Relaxed crystal structures

Ra3Fe2O7 (Ccce), relaxed in r2SCAN+U:
{"group": "Ccce", "origin": 1, "cell": {"a": 21.165, "b": 5.86, "c": 5.859}, "sites": [["Ra", "4b", 0, 0, 0.5], ["Ra", "8e", 0.3187, 0, 0], ["Fe", "8e", 0.0931, 0, 0], ["O", "4a", 0, 0, 0], ["O", "8e", 0.182, 0, 0], ["O", "16i", 0.094, 0.2234, 0.2235]]}

Ba3Fe2O7 (Cmce), relaxed in r2SCAN+U:
{"group": "Cmce", "cell": {"a": 20.793, "b": 5.704, "c": 5.704}, "sites": [["Ba", "4b", 0.5, 0, 0], ["Ba", "8d", 0.3181, 0, 0], ["Fe", "8d", 0.0944, 0, 0], ["O", "4a", 0, 0, 0], ["O", "8d", 0.1856, 0, 0], ["O", "16g", 0.0947, 0.2315, 0.2314]]}

Ba4Fe3O10 (Cmce), relaxed in r2SCAN+U:
{"group": "Cmce", "cell": {"a": 28.81, "b": 5.661, "c": 5.66}, "sites": [["Ba", "8d", 0.4322, 0, 0], ["Ba", "8d", 0.2993, 0, 0], ["Fe", "4a", 0, 0, 0], ["Fe", "8d", 0.1369, 0, 0], ["O", "8d", 0.0688, 0, 0], ["O", "8d", 0.2031, 0, 0], ["O", "8f", 0, 0.2376, 0.2376], ["O", "16g", 0.1371, 0.2647, 0.2648]]}

Ba3Fe2O7 (P21/m), relaxed in r2SCAN+U:
{"group": "P2_1/m", "cell": {"a": 7.122, "b": 5.707, "c": 9.149, "beta": 109.37}, "sites": [["Ba", "2e", 0.353, 0.75, 0.0974], ["Ba", "2e", 0.3834, 0.75, 0.5841], ["Ba", "2e", 0.9121, 0.75, 0.229], ["Fe", "2e", 0.1359, 0.25, 0.1429], ["Fe", "2e", 0.1286, 0.25, 0.4268], ["O", "2a", 0, 0, 0], ["O", "2c", 0, 0, 0.5], ["O", "2e", 0.3585, 0.25, 0.0743], ["O", "2e", 0.3463, 0.25, 0.6053], ["O", "2e", 0.9103, 0.25, 0.2253], ["O", "4f", 0.2471, 0.0237, 0.3116]]}

Ba3Fe2O7 (Pm), relaxed in r2SCAN+U:
{"group": "Pm", "cell": {"a": 7.122, "b": 5.701, "c": 9.151, "beta": 109.39}, "sites": [["Ba", "1b", 0.353, 0.5, 0.0974], ["Ba", "1b", 0.3834, 0.5, 0.5911], ["Ba", "1b", 0.9111, 0.5, 0.2317], ["Ba", "1a", 0.6477, 0, 0.9052], ["Ba", "1a", 0.6166, 0, 0.4205], ["Ba", "1a", 0.0894, 0, 0.7741], ["Fe", "1a", 0.1346, 0, 0.1468], ["Fe", "1a", 0.1289, 0, 0.432], ["Fe", "1b", 0.8631, 0.5, 0.8617], ["Fe", "1b", 0.873, 0.5, 0.5784], ["O", "2c", 0.0038, 0.2441, 0.0046], ["O", "2c", 0.9987, 0.2539, 0.5023], ["O", "1a", 0.3561, 0, 0.0807], ["O", "1a", 0.3501, 0, 0.6114], ["O", "1a", 0.9107, 0, 0.2236], ["O", "2c", 0.2457, 0.2248, 0.309], ["O", "1b", 0.6363, 0.5, 0.9309], ["O", "1b", 0.6556, 0.5, 0.4013], ["O", "1b", 0.0936, 0.5, 0.7729], ["O", "2c", 0.7551, 0.2736, 0.6873]]}

Ba3Fe2O7 (Cmcm), relaxed in r2SCAN+U:
{"group": "Cmcm", "cell": {"a": 5.638, "b": 21.058, "c": 5.638}, "sites": [["Ba", "4c", 0, 0.75, 0.25], ["Ba", "4c", 0, 0.5677, 0.25], ["Ba", "4c", 0, 0.9323, 0.25], ["Fe", "4c", 0, 0.3438, 0.25], ["Fe", "4c", 0, 0.1549, 0.25], ["O", "4c", 0, 0.252, 0.25], ["O", "4c", 0, 0.4346, 0.25], ["O", "4c", 0, 0.0635, 0.25], ["O", "16h", 0.2482, 0.3445, 0.4988]]}

Ba3Fe2O7 (Cmcm), relaxed in HSE06:
{"group": "Cmcm", "cell": {"a": 5.609, "b": 21.044, "c": 5.607}, "sites": [["Ba", "4c", 0, 0.7501, 0.25], ["Ba", "4c", 0, 0.5686, 0.25], ["Ba", "4c", 0, 0.9316, 0.25], ["Fe", "4c", 0, 0.3432, 0.25], ["Fe", "4c", 0, 0.1541, 0.25], ["O", "4c", 0, 0.2542, 0.25], ["O", "4c", 0, 0.4323, 0.25], ["O", "4c", 0, 0.0636, 0.25], ["O", "16h", 0.2434, 0.3442, 0.4943]]}

Ba3Fe2O7 (Cmce), relaxed in HSE06:
{"group": "Cmce", "cell": {"a": 20.453, "b": 5.753, "c": 5.753}, "sites": [["Ba", "4b", 0.5, 0, 0], ["Ba", "8d", 0.3192, 0, 0], ["Fe", "8d", 0.0941, 0, 0], ["O", "4a", 0, 0, 0], ["O", "8d", 0.1846, 0, 0], ["O", "16g", 0.0945, 0.2238, 0.2237]]}
